Relaxed structures from a DFT study of Ru substituting for Al at the Σ5 (210)[001] symmetric tilt grain boundary in CsCl-type RuAl

They can include metastable forms and reference structures, such as a clean host or a free molecule. Learned potentials proposed many of the starting structures, and made any amorphous part.

A slab (Al101Ru103, net moment 1.3 μB), relaxed in r2SCAN with the first 36 atoms held:
204
Lattice="8.9491 0 0 0 13.3405 0 0 0 34.93" pbc="T T F"
Al 1.495 3.651 14.6
Al 4.478 3.651 14.6
Al 7.461 3.651 14.6
Ru 0.003 8.196 14.879
Ru 2.986 8.196 14.879
Ru 5.969 8.196 14.879
Ru 0.003 1.522 14.97
Ru 2.986 1.522 14.97
Ru 5.969 1.522 14.97
Al 1.495 12.817 15.51
Al 4.478 12.817 15.51
Al 7.461 12.817 15.51
Ru 1.495 6.225 15.707
Ru 4.478 6.225 15.707
Ru 7.461 6.225 15.707
Ru 0.003 10.901 16.637
Ru 2.986 10.901 16.637
Ru 5.969 10.901 16.637
Al 1.495 8.833 16.731
Al 4.478 8.833 16.731
Al 7.461 8.833 16.731
Al 1.495 2.046 16.805
Al 4.478 2.046 16.805
Al 7.461 2.046 16.805
Ru 0.003 4.036 16.999
Ru 2.986 4.036 16.999
Ru 5.969 4.036 16.999
Al 1.495 5.83 18.106
Al 4.478 5.83 18.106
Al 7.461 5.83 18.106
Al 1.495 12.474 18.094
Al 4.478 12.474 18.094
Al 7.461 12.474 18.094
Ru 0.003 7.904 18.471
Ru 2.986 7.904 18.471
Ru 5.969 7.904 18.471
Al 1.495 0.7 6.54
Al 4.478 0.7 6.54
Al 7.461 0.7 6.54
Al 1.495 7.336 6.501
Al 4.478 7.336 6.501
Al 7.461 7.336 6.501
Ru 0.003 5.449 7.019
Ru 2.986 5.449 7.019
Ru 5.969 5.449 7.019
Ru 0.003 12.149 7.021
Ru 2.986 12.149 7.021
Ru 5.969 12.149 7.021
Al 1.495 3.527 7.738
Al 4.478 3.527 7.738
Al 7.461 3.527 7.738
Al 1.495 10.204 7.707
Al 4.478 10.204 7.706
Al 7.461 10.204 7.706
Ru 0.003 1.567 8.327
Ru 2.986 1.567 8.327
Ru 5.969 1.567 8.327
Ru 0.003 8.225 8.272
Ru 2.986 8.225 8.272
Ru 5.969 8.225 8.272
Al 1.495 6.177 9.001
Al 4.478 6.177 9.002
Al 7.461 6.177 9.002
Al 1.495 12.86 9.025
Al 4.478 12.86 9.025
Al 7.461 12.86 9.025
Ru 0.003 4.186 9.704
Ru 2.986 4.186 9.704
Ru 5.969 4.186 9.704
Ru 0.003 10.868 9.675
Ru 2.986 10.868 9.675
Ru 5.969 10.868 9.674
Al 1.495 8.878 10.322
Al 4.478 8.878 10.322
Al 7.461 8.878 10.322
Al 1.495 2.233 10.421
Al 4.478 2.233 10.421
Al 7.461 2.233 10.421
Ru 0.004 0.225 11
Ru 2.986 0.225 11
Ru 5.97 0.225 11
Ru 0.004 6.862 10.974
Ru 2.987 6.862 10.974
Ru 5.97 6.862 10.974
Al 1.495 4.878 11.65
Al 4.478 4.878 11.65
Al 7.461 4.878 11.65
Al 1.495 11.549 11.64
Al 4.478 11.549 11.64
Al 7.461 11.549 11.64
Ru 0.004 9.561 12.336
Ru 2.986 9.561 12.336
Ru 5.97 9.561 12.336
Ru 0.004 2.963 12.469
Ru 2.987 2.963 12.469
Ru 5.97 2.963 12.469
Al 1.495 7.555 12.891
Al 4.478 7.556 12.891
Al 7.461 7.556 12.891
Al 1.495 0.892 12.957
Al 4.478 0.892 12.957
Al 7.461 0.892 12.957
Ru 0.003 12.207 13.645
Ru 2.986 12.207 13.645
Ru 5.969 12.207 13.644
Ru 0.004 5.592 13.73
Ru 2.986 5.592 13.73
Ru 5.97 5.592 13.73
Al 1.495 10.282 14.362
Al 4.478 10.282 14.362
Al 7.461 10.282 14.361
Ru 0.004 1.187 18.536
Ru 2.986 1.187 18.536
Ru 5.969 1.187 18.534
Al 1.495 3.24 19.197
Al 4.479 3.24 19.2
Al 7.46 3.239 19.2
Al 1.495 9.86 19.258
Al 4.476 9.861 19.257
Al 7.463 9.861 19.257
Ru 0.004 5.19 19.945
Ru 2.986 5.19 19.945
Ru 5.97 5.19 19.945
Ru 0.004 11.813 19.914
Ru 2.986 11.813 19.914
Ru 5.97 11.814 19.91
Al 1.495 0.495 20.586
Al 4.478 0.499 20.581
Al 7.461 0.499 20.581
Al 1.495 7.209 20.564
Al 4.475 7.21 20.562
Al 7.464 7.21 20.562
Ru 0.005 2.497 21.189
Ru 2.985 2.497 21.189
Ru 5.97 2.5 21.192
Ru 0.006 9.172 21.24
Ru 2.984 9.172 21.24
Ru 5.97 9.164 21.225
Al 1.495 4.483 21.912
Al 4.475 4.48 21.913
Al 7.464 4.481 21.912
Al 1.495 11.145 21.937
Al 4.493 11.15 21.924
Al 7.446 11.149 21.924
Ru 0.002 6.512 22.574
Ru 2.988 6.512 22.574
Ru 5.97 6.509 22.572
Ru 0.001 13.132 22.574
Ru 2.989 13.133 22.574
Ru 5.97 13.15 22.573
Al 1.495 1.817 23.189
Al 4.468 1.822 23.186
Al 7.471 1.822 23.186
Al 1.495 8.479 23.245
Al 4.481 8.491 23.216
Al 7.459 8.491 23.216
Ru 0.009 3.815 23.887
Ru 2.98 3.814 23.887
Ru 5.969 3.81 23.881
Ru 0.006 10.451 23.946
Ru 2.985 10.451 23.946
Ru 5.97 10.451 23.934
Al 1.495 5.827 24.508
Al 4.478 5.806 24.496
Al 7.461 5.807 24.497
Al 1.495 12.467 24.572
Al 4.486 12.469 24.575
Al 7.454 12.469 24.575
Ru 0.005 1.112 25.192
Ru 2.985 1.112 25.192
Ru 5.97 1.132 25.174
Ru 3.017 7.788 25.369
Ru 5.97 7.785 25.359
Ru 8.923 7.788 25.369
Al 1.495 3.084 25.841
Al 4.456 3.071 25.828
Al 7.484 3.071 25.829
Al 4.492 9.876 25.925
Al 7.448 9.876 25.925
Ru 1.496 9.851 25.987
Ru 5.969 5.087 26.455
Ru 0.006 5.158 26.495
Ru 2.985 5.159 26.495
Ru 0.007 11.895 26.663
Ru 2.985 11.895 26.663
Ru 5.971 11.928 26.672
Al 1.496 0.568 27.214
Al 4.49 0.598 27.201
Al 7.45 0.598 27.201
Ru 1.495 7.109 27.334
Ru 7.354 7.086 27.35
Ru 4.585 7.087 27.351
Ru 5.97 2.582 27.845
Ru 0.007 2.565 27.86
Ru 2.984 2.565 27.859
Ru 3.063 9.136 27.908
Ru 8.878 9.135 27.908
Ru 5.971 9.16 27.9
Al 1.496 4.492 28.395
Al 4.476 4.502 28.38
Al 7.463 4.503 28.38
Al 1.495 11.029 28.469
Al 4.495 11.093 28.46
Al 7.446 11.093 28.46

A slab (Al101Ru103, net moment 3.1 μB), relaxed in r2SCAN with the first 36 atoms held:
204
Lattice="8.9491 0 0 0 13.3405 0 0 0 34.93" pbc="T T F"
Al 1.495 3.651 14.6
Al 4.478 3.651 14.6
Al 7.461 3.651 14.6
Ru 0.003 8.196 14.879
Ru 2.986 8.196 14.879
Ru 5.969 8.196 14.879
Ru 0.003 1.522 14.97
Ru 2.986 1.522 14.97
Ru 5.969 1.522 14.97
Al 1.495 12.817 15.51
Al 4.478 12.817 15.51
Al 7.461 12.817 15.51
Ru 1.495 6.225 15.707
Ru 4.478 6.225 15.707
Ru 7.461 6.225 15.707
Ru 0.003 10.901 16.637
Ru 2.986 10.901 16.637
Ru 5.969 10.901 16.637
Al 1.495 8.833 16.731
Al 4.478 8.833 16.731
Al 7.461 8.833 16.731
Al 1.495 2.046 16.805
Al 4.478 2.046 16.805
Al 7.461 2.046 16.805
Ru 0.003 4.036 16.999
Ru 2.986 4.036 16.999
Ru 5.969 4.036 16.999
Al 1.495 5.83 18.106
Al 4.478 5.83 18.106
Al 7.461 5.83 18.106
Al 1.495 12.474 18.094
Al 4.478 12.474 18.094
Al 7.461 12.474 18.094
Ru 0.003 7.904 18.471
Ru 2.986 7.904 18.471
Ru 5.969 7.904 18.471
Al 1.494 0.7 6.54
Al 4.478 0.7 6.54
Al 7.461 0.7 6.54
Al 1.495 7.336 6.5
Al 4.478 7.336 6.5
Al 7.461 7.336 6.5
Ru 0.003 5.449 7.019
Ru 2.986 5.449 7.019
Ru 5.969 5.449 7.019
Ru 0.003 12.149 7.021
Ru 2.986 12.149 7.021
Ru 5.969 12.149 7.021
Al 1.495 3.527 7.738
Al 4.478 3.527 7.737
Al 7.461 3.527 7.737
Al 1.495 10.204 7.706
Al 4.478 10.204 7.706
Al 7.461 10.204 7.706
Ru 0.003 1.567 8.327
Ru 2.986 1.567 8.327
Ru 5.969 1.567 8.327
Ru 0.003 8.225 8.271
Ru 2.986 8.225 8.271
Ru 5.969 8.225 8.271
Al 1.495 6.178 9.001
Al 4.478 6.178 9.001
Al 7.461 6.178 9.001
Al 1.495 12.86 9.025
Al 4.478 12.86 9.025
Al 7.461 12.86 9.025
Ru 0.003 4.186 9.704
Ru 2.986 4.186 9.704
Ru 5.969 4.186 9.704
Ru 0.003 10.868 9.674
Ru 2.986 10.868 9.674
Ru 5.969 10.868 9.674
Al 1.495 8.878 10.321
Al 4.478 8.878 10.321
Al 7.461 8.878 10.322
Al 1.495 2.233 10.421
Al 4.478 2.233 10.421
Al 7.461 2.233 10.421
Ru 0.004 0.225 11
Ru 2.987 0.225 11
Ru 5.97 0.225 11
Ru 0.004 6.863 10.974
Ru 2.987 6.863 10.974
Ru 5.97 6.863 10.974
Al 1.495 4.878 11.65
Al 4.478 4.878 11.65
Al 7.461 4.878 11.65
Al 1.495 11.55 11.64
Al 4.478 11.549 11.64
Al 7.461 11.549 11.64
Ru 0.004 9.561 12.335
Ru 2.986 9.561 12.335
Ru 5.97 9.561 12.335
Ru 0.004 2.964 12.469
Ru 2.987 2.964 12.469
Ru 5.97 2.964 12.469
Al 1.495 7.555 12.891
Al 4.478 7.555 12.891
Al 7.461 7.556 12.891
Al 1.495 0.892 12.957
Al 4.478 0.893 12.957
Al 7.461 0.892 12.957
Ru 0.003 12.207 13.645
Ru 2.986 12.207 13.645
Ru 5.969 12.207 13.644
Ru 0.004 5.592 13.73
Ru 2.986 5.592 13.73
Ru 5.97 5.592 13.73
Al 1.495 10.282 14.36
Al 4.478 10.282 14.36
Al 7.461 10.282 14.36
Ru 0.003 1.188 18.535
Ru 2.986 1.188 18.535
Ru 5.969 1.187 18.534
Al 1.494 3.239 19.199
Al 4.478 3.238 19.201
Al 7.461 3.237 19.201
Al 1.496 9.87 19.244
Al 4.477 9.875 19.233
Al 7.461 9.873 19.239
Ru 0.004 5.189 19.944
Ru 2.986 5.189 19.944
Ru 5.971 5.187 19.942
Ru 0.005 11.817 19.921
Ru 2.986 11.818 19.922
Ru 5.968 11.818 19.919
Al 1.494 0.501 20.583
Al 4.478 0.502 20.582
Al 7.461 0.502 20.582
Al 1.497 7.211 20.559
Al 4.477 7.207 20.556
Al 7.463 7.21 20.56
Ru 0.005 2.499 21.194
Ru 2.985 2.5 21.193
Ru 5.97 2.501 21.195
Ru 0.002 9.181 21.213
Ru 2.995 9.18 21.213
Ru 5.963 9.177 21.205
Al 1.499 4.484 21.916
Al 4.478 4.483 21.912
Al 7.459 4.482 21.914
Al 7.454 11.146 21.943
Al 1.498 11.136 21.959
Al 4.477 11.145 21.956
Ru 0.003 6.517 22.576
Ru 2.996 6.518 22.571
Ru 5.966 6.513 22.562
Ru 0.005 13.13 22.575
Ru 2.982 13.134 22.573
Ru 5.97 13.148 22.572
Al 1.496 1.816 23.196
Al 4.468 1.814 23.188
Al 7.47 1.817 23.193
Al 1.515 8.513 23.166
Al 4.495 8.516 23.204
Al 7.429 8.522 23.166
Ru 0.007 3.811 23.886
Ru 2.994 3.81 23.892
Ru 5.963 3.802 23.887
Ru 0.016 10.444 23.983
Ru 2.961 10.439 23.997
Ru 5.975 10.468 23.951
Al 1.519 5.793 24.491
Al 4.498 5.798 24.51
Al 7.423 5.768 24.489
Al 1.494 12.468 24.589
Al 4.471 12.472 24.567
Al 7.467 12.479 24.578
Ru 0.003 1.125 25.199
Ru 2.993 1.125 25.197
Ru 5.963 1.14 25.182
Ru 8.921 7.756 25.173
Ru 3.013 7.798 25.277
Ru 5.994 7.806 25.354
Al 1.512 3.096 25.84
Al 7.454 3.104 25.843
Al 4.477 3.122 25.859
Al 4.482 9.861 25.938
Al 7.485 9.864 25.955
Ru 1.414 9.665 26.145
Ru 0.029 5.179 26.495
Ru 2.961 5.219 26.535
Ru 5.989 5.201 26.532
Ru 2.981 11.858 26.648
Ru 5.964 11.93 26.648
Ru 0.007 11.88 26.68
Al 1.505 0.551 27.196
Al 4.479 0.586 27.194
Al 7.449 0.595 27.189
Ru 1.388 7.291 27.185
Ru 4.472 7.167 27.304
Ru 7.635 7.214 27.27
Ru 0.01 2.55 27.841
Ru 2.988 2.549 27.859
Ru 5.971 2.573 27.868
Ru 5.997 9.153 27.894
Ru 3.093 9.177 28.017
Ru 8.853 9.259 28.147
Al 1.496 4.447 28.386
Al 4.471 4.491 28.38
Al 7.484 4.484 28.368
Al 1.54 11.109 28.5
Al 4.529 11.124 28.456
Al 7.375 11.183 28.481

A slab (Al101Ru103, net moment 4.7 μB), relaxed in r2SCAN with the first 36 atoms held:
204
Lattice="8.9491 0 0 0 13.3405 0 0 0 34.93" pbc="T T F"
Al 1.495 3.651 14.6
Al 4.478 3.651 14.6
Al 7.461 3.651 14.6
Ru 0.003 8.196 14.879
Ru 2.986 8.196 14.879
Ru 5.969 8.196 14.879
Ru 0.003 1.522 14.97
Ru 2.986 1.522 14.97
Ru 5.969 1.522 14.97
Al 1.495 12.817 15.51
Al 4.478 12.817 15.51
Al 7.461 12.817 15.51
Ru 1.495 6.225 15.707
Ru 4.478 6.225 15.707
Ru 7.461 6.225 15.707
Ru 0.003 10.901 16.637
Ru 2.986 10.901 16.637
Ru 5.969 10.901 16.637
Al 1.495 8.833 16.731
Al 4.478 8.833 16.731
Al 7.461 8.833 16.731
Al 1.495 2.046 16.805
Al 4.478 2.046 16.805
Al 7.461 2.046 16.805
Ru 0.003 4.036 16.999
Ru 2.986 4.036 16.999
Ru 5.969 4.036 16.999
Al 1.495 5.83 18.106
Al 4.478 5.83 18.106
Al 7.461 5.83 18.106
Al 1.495 12.474 18.094
Al 4.478 12.474 18.094
Al 7.461 12.474 18.094
Ru 0.003 7.904 18.471
Ru 2.986 7.904 18.471
Ru 5.969 7.904 18.471
Al 1.494 0.699 6.508
Al 4.499 0.72 6.519
Al 7.44 0.72 6.519
Al 1.495 7.348 6.507
Al 4.47 7.347 6.499
Al 7.469 7.346 6.499
Ru 0.009 5.456 7.013
Ru 2.981 5.457 7.013
Ru 5.969 5.47 7.008
Ru 3.019 12.149 6.993
Ru 8.919 12.149 6.993
Ru 5.969 12.162 7.017
Al 1.496 3.523 7.713
Al 4.491 3.549 7.719
Al 7.447 3.55 7.719
Al 1.494 10.216 7.663
Al 4.5 10.204 7.703
Al 7.439 10.203 7.703
Ru 2.996 1.576 8.318
Ru 5.97 1.579 8.325
Ru 8.943 1.577 8.319
Ru 0.003 8.24 8.281
Ru 2.987 8.241 8.281
Ru 5.97 8.214 8.27
Al 1.495 6.178 8.999
Al 4.472 6.176 8.998
Al 7.466 6.175 8.998
Ru 1.494 12.832 8.975
Al 4.483 12.859 9.016
Al 7.456 12.859 9.015
Ru 0.004 4.179 9.69
Ru 2.986 4.179 9.691
Ru 5.969 4.188 9.701
Ru 0 10.853 9.674
Ru 2.989 10.853 9.675
Ru 5.969 10.86 9.687
Al 4.502 8.846 10.33
Al 7.437 8.847 10.33
Al 1.495 8.866 10.327
Al 1.495 2.227 10.414
Al 4.48 2.233 10.418
Al 7.459 2.233 10.418
Ru 0.004 0.22 11
Ru 2.985 0.22 11
Ru 5.97 0.224 10.998
Ru 5.97 6.843 10.98
Ru 0.004 6.854 10.973
Ru 2.985 6.854 10.973
Al 1.495 4.868 11.646
Al 4.468 4.869 11.648
Al 7.471 4.868 11.648
Al 1.495 11.547 11.646
Al 4.485 11.547 11.647
Al 7.454 11.546 11.647
Ru 0.001 9.562 12.327
Ru 2.989 9.562 12.327
Ru 5.969 9.555 12.344
Ru 0.002 2.951 12.463
Ru 2.988 2.951 12.463
Ru 5.97 2.967 12.464
Al 1.495 7.558 12.889
Al 4.476 7.552 12.892
Al 7.463 7.552 12.892
Al 1.495 0.894 12.962
Al 4.491 0.898 12.97
Al 7.447 0.898 12.97
Ru 0.002 12.211 13.64
Ru 2.987 12.211 13.64
Ru 5.97 12.205 13.648
Ru 0.004 5.59 13.728
Ru 2.985 5.59 13.728
Ru 5.969 5.59 13.73
Al 1.495 10.281 14.358
Al 4.475 10.283 14.359
Al 7.464 10.283 14.359
Ru 0.003 1.187 18.533
Ru 2.986 1.187 18.533
Ru 5.969 1.187 18.533
Al 1.495 3.24 19.198
Al 4.478 3.24 19.198
Al 7.461 3.24 19.198
Al 1.495 9.862 19.256
Al 4.478 9.863 19.254
Al 7.46 9.863 19.254
Ru 0.004 5.191 19.944
Ru 2.986 5.191 19.944
Ru 5.97 5.19 19.943
Ru 0.004 11.814 19.919
Ru 2.986 11.814 19.919
Ru 5.97 11.814 19.918
Al 1.495 0.504 20.577
Al 4.478 0.504 20.577
Al 7.461 0.504 20.577
Al 1.495 7.21 20.564
Al 4.478 7.21 20.563
Al 7.461 7.21 20.563
Ru 0.003 2.506 21.189
Ru 2.986 2.506 21.189
Ru 5.969 2.506 21.188
Ru 0.002 9.168 21.23
Ru 2.989 9.168 21.23
Ru 5.97 9.168 21.23
Al 1.495 4.488 21.914
Al 4.479 4.488 21.914
Al 7.46 4.488 21.914
Al 1.495 11.144 21.946
Al 4.479 11.144 21.946
Al 7.461 11.144 21.946
Ru 0.002 6.517 22.576
Ru 2.988 6.517 22.576
Ru 5.97 6.516 22.574
Ru 0.004 13.147 22.566
Ru 2.986 13.147 22.566
Ru 5.969 13.147 22.566
Al 1.495 1.827 23.182
Al 4.48 1.827 23.181
Al 7.459 1.827 23.181
Al 1.495 8.498 23.22
Al 4.483 8.495 23.232
Al 7.457 8.495 23.233
Ru 0.001 3.82 23.885
Ru 2.988 3.82 23.885
Ru 5.969 3.822 23.887
Ru 0.003 10.452 23.942
Ru 2.987 10.452 23.942
Ru 5.97 10.454 23.944
Al 1.495 5.826 24.503
Al 4.482 5.831 24.51
Al 7.457 5.831 24.51
Al 1.495 12.466 24.57
Al 4.479 12.463 24.568
Al 7.461 12.463 24.568
Ru 0.001 1.12 25.17
Ru 2.99 1.12 25.17
Ru 5.97 1.118 25.172
Ru 0.014 7.796 25.363
Ru 2.977 7.796 25.363
Ru 5.97 7.791 25.382
Al 1.496 3.06 25.828
Al 4.489 3.072 25.835
Al 7.452 3.072 25.835
Al 1.496 9.877 25.921
Al 4.478 9.862 25.924
Al 7.463 9.861 25.924
Ru 0.008 5.103 26.472
Ru 2.983 5.103 26.472
Ru 5.97 5.136 26.498
Ru 0.001 11.91 26.662
Ru 2.992 11.91 26.662
Ru 5.971 11.903 26.663
Al 1.496 0.567 27.178
Al 4.482 0.569 27.184
Al 7.459 0.569 27.184
Ru 1.496 7.078 27.326
Ru 4.419 7.084 27.335
Ru 7.52 7.084 27.335
Ru 0.005 2.545 27.848
Ru 2.987 2.545 27.848
Ru 5.97 2.547 27.859
Ru 0.022 9.133 27.889
Ru 2.971 9.133 27.89
Ru 5.971 9.09 27.878
Al 1.496 4.474 28.375
Al 4.473 4.477 28.381
Al 7.468 4.477 28.381
Al 4.485 11.037 28.426
Al 7.456 11.037 28.425
Al 1.496 11.072 28.432
